Relaxed structures: Ra2ZrSnO6

Biaxial strain was applied to Ra2ZrSnO6 in the (001) plane. Positive strain is tensile. The atoms and the rest of the lattice relaxed, so that the only stress is the imposed one.

Ra2ZrSnO6 (Fm-3m), -1% biaxial strain in the (001) plane, relaxed in r2SCAN:
{"group": "I4/mmm", "cell": {"a": 5.894, "c": 8.478}, "sites": [["O", "4e", 0, 0, 0.2509], ["O", "8h", 0.2486, 0.2486, 0.5], ["Ra", "4d", 0, 0.5, 0.25], ["Sn", "2b", 0, 0, 0.5], ["Zr", "2a", 0, 0, 0]]}

Ra2ZrSnO6 (Fm-3m), +1% biaxial strain in the (001) plane, relaxed in r2SCAN:
{"group": "I4/mmm", "cell": {"a": 6.013, "c": 8.363}, "sites": [["O", "4e", 0, 0, 0.2514], ["O", "8h", 0.2491, 0.2491, 0.5], ["Ra", "4d", 0, 0.5, 0.25], ["Sn", "2b", 0, 0, 0.5], ["Zr", "2a", 0, 0, 0]]}

Ra2ZrSnO6 (Fm-3m), +1% biaxial strain in the (001) plane, relaxed in PBEsol:
{"group": "I4/mmm", "cell": {"a": 5.984, "c": 8.325}, "sites": [["O", "4e", 0, 0, 0.2507], ["O", "8h", 0.2499, 0.2499, 0.5], ["Ra", "4d", 0, 0.5, 0.25], ["Sn", "2b", 0, 0, 0.5], ["Zr", "2a", 0, 0, 0]]}

Ra2ZrSnO6 (Fm-3m), +2% biaxial strain in the (001) plane, relaxed in r2SCAN:
{"group": "I4/mmm", "cell": {"a": 6.073, "c": 8.312}, "sites": [["O", "4e", 0, 0, 0.2517], ["O", "8h", 0.2494, 0.2494, 0.5], ["Ra", "4d", 0, 0.5, 0.25], ["Sn", "2b", 0, 0, 0.5], ["Zr", "2a", 0, 0, 0]]}

Ra2ZrSnO6 (Fm-3m), +2% biaxial strain in the (001) plane, relaxed in PBEsol:
{"group": "I4/mmm", "cell": {"a": 6.044, "c": 8.276}, "sites": [["O", "4e", 0, 0, 0.251], ["O", "8h", 0.2498, 0.2498, 0], ["Ra", "4d", 0, 0.5, 0.25], ["Sn", "2b", 0, 0, 0.5], ["Zr", "2a", 0, 0, 0]]}

Ra2ZrSnO6 (Fm-3m), +2% biaxial strain in the (001) plane, other dimensions held, relaxed in r2SCAN:
{"group": "I4/mmm", "cell": {"a": 6.073, "c": 8.42}, "sites": [["O", "4e", 0, 0, 0.2514], ["O", "8h", 0.2494, 0.2494, 0.5], ["Ra", "4d", 0, 0.5, 0.25], ["Sn", "2b", 0, 0, 0.5], ["Zr", "2a", 0, 0, 0]]}

Ra2ZrSnO6 (Fm-3m), +2% biaxial strain in the (001) plane, other dimensions held, relaxed in PBEsol:
{"group": "I4/mmm", "cell": {"a": 6.044, "c": 8.38}, "sites": [["O", "4e", 0, 0, 0.2506], ["O", "8h", 0.2498, 0.2498, 0], ["Ra", "4d", 0, 0.5, 0.25], ["Sn", "2b", 0, 0, 0.5], ["Zr", "2a", 0, 0, 0]]}
